Relaxed crystal structures

Ni3Pt13 (Amm2), relaxed in r2SCAN:
{"group": "Amm2", "cell": {"a": 7.758, "b": 7.778, "c": 7.756}, "sites": [["Ni", "2a", 0, 0, 0], ["Ni", "4c", 0.2497, 0, 0.2507], ["Pt", "2a", 0, 0, 0.4912], ["Pt", "2b", 0.5, 0, 0.0093], ["Pt", "2b", 0.5, 0, 0.4981], ["Pt", "4c", 0.2445, 0, 0.752], ["Pt", "4d", 0, 0.242, 0.246], ["Pt", "4e", 0.5, 0.248, 0.2526], ["Pt", "8f", 0.2455, 0.2457, 0.001]]}

Fe3Ir13 (Im-3m), relaxed in r2SCAN:
{"group": "Im-3m", "cell": {"a": 7.636}, "sites": [["Fe", "6b", 0, 0.5, 0.5], ["Ir", "2a", 0, 0, 0], ["Ir", "24h", 0, 0.2496, 0.2496]]}

Mn3Pd7 (C2/m), relaxed in revTPSS:
{"group": "C2/m", "cell": {"a": 13.907, "b": 3.882, "c": 5.447, "beta": 102.29}, "sites": [["Mn", "2a", 0, 0, 0], ["Mn", "4i", 0.1972, 0, 0.6072], ["Pd", "2c", 0, 0, 0.5], ["Pd", "4i", 0.2023, 0, 0.1109], ["Pd", "4i", 0.3958, 0, 0.6885], ["Pd", "4i", 0.4018, 0, 0.1916]]}
